Relaxed structures from a DFT study of a free-standing (110) film of 6 cation layers cut from tetragonal (P42/nmc) HfO2; indexed on a 3.6 × 3.6 × 5.2 Å cell, with 2 × (O replaced by 2 F) on each face per 26 Å² cell

They can include metastable forms, forms that only their symmetry keeps from distorting, and reference structures, such as a clean host or a free molecule. Many lattices were held, and may come from another functional. Learned potentials proposed many of the starting structures, and made any amorphous part.

A film (8 F, 12 Hf and 20 O atoms), relaxed in r2SCAN+rVV10:
40
Lattice="5.0421 0 0 0 5.1571 0 0 0 29.1" pbc="T T F"
F 1.473 3.555 6.977
F 3.994 4.19 6.976
F 1.048 1.092 7.31
F 3.569 1.496 7.31
Hf 5.02 2.731 8.142
Hf 2.499 5.014 8.142
O 3.333 3.369 9.22
O 0.811 4.377 9.22
O 3.197 0.743 9.794
O 0.676 1.846 9.794
Hf 4.936 0.101 10.809
Hf 2.415 2.488 10.81
O 1.122 3.694 11.947
O 3.643 4.053 11.948
O 1.206 1.072 12.095
O 3.727 1.517 12.095
Hf 5.027 2.594 13.284
Hf 2.506 5.152 13.284
O 3.761 1.025 14.55
O 1.24 1.565 14.55
O 3.762 3.632 14.55
O 1.241 4.115 14.55
Hf 2.497 2.594 15.817
Hf 5.017 5.152 15.816
O 1.276 1.072 17.005
O 3.797 1.517 17.005
O 1.36 3.693 17.153
O 3.881 4.053 17.153
Hf 2.587 0.101 18.291
Hf 0.066 2.488 18.291
O 4.325 0.743 19.306
O 1.804 1.845 19.306
O 4.19 3.369 19.879
O 1.669 4.376 19.879
Hf 2.503 2.731 20.958
Hf 5.024 5.014 20.958
F 1.432 1.092 21.79
F 3.953 1.496 21.79
F 1.008 3.555 22.124
F 3.53 4.19 22.124

A film (8 F, 12 Hf and 20 O atoms), relaxed in r2SCAN+rVV10:
40
Lattice="5.0421 0 0 0 5.1571 0 0 0 29.5" pbc="T T F"
F 3.546 0.147 6.979
F 4.01 2.725 6.978
F 1.395 2.325 7.519
F 1.12 4.903 7.519
Hf 4.833 1.216 8.217
Hf 2.725 3.794 8.217
O 3.416 2.142 9.305
O 4.142 4.721 9.305
O 0.847 1.255 9.973
O 1.67 3.834 9.974
Hf 2.325 2.138 11.04
Hf 0.192 4.716 11.039
O 3.746 0.864 11.94
O 3.813 3.442 11.94
O 1.294 0.772 12.443
O 1.223 3.351 12.443
Hf 4.843 2.073 13.342
Hf 2.716 4.652 13.342
O 4.293 0.283 14.353
O 3.266 2.862 14.352
O 0.746 2.192 15.147
O 1.773 4.771 15.147
Hf 0.196 0.402 16.157
Hf 2.323 2.98 16.158
O 3.745 1.703 17.056
O 3.816 4.282 17.056
O 1.293 1.612 17.56
O 1.225 4.191 17.56
Hf 2.714 0.337 18.46
Hf 4.847 2.916 18.46
O 4.195 1.218 19.525
O 3.365 3.796 19.524
O 1.626 0.336 20.196
O 0.894 2.914 20.196
Hf 0.206 1.259 21.282
Hf 2.314 3.838 21.282
F 3.647 0.147 21.98
F 3.916 2.726 21.98
F 1.491 2.329 22.521
F 1.03 4.908 22.522
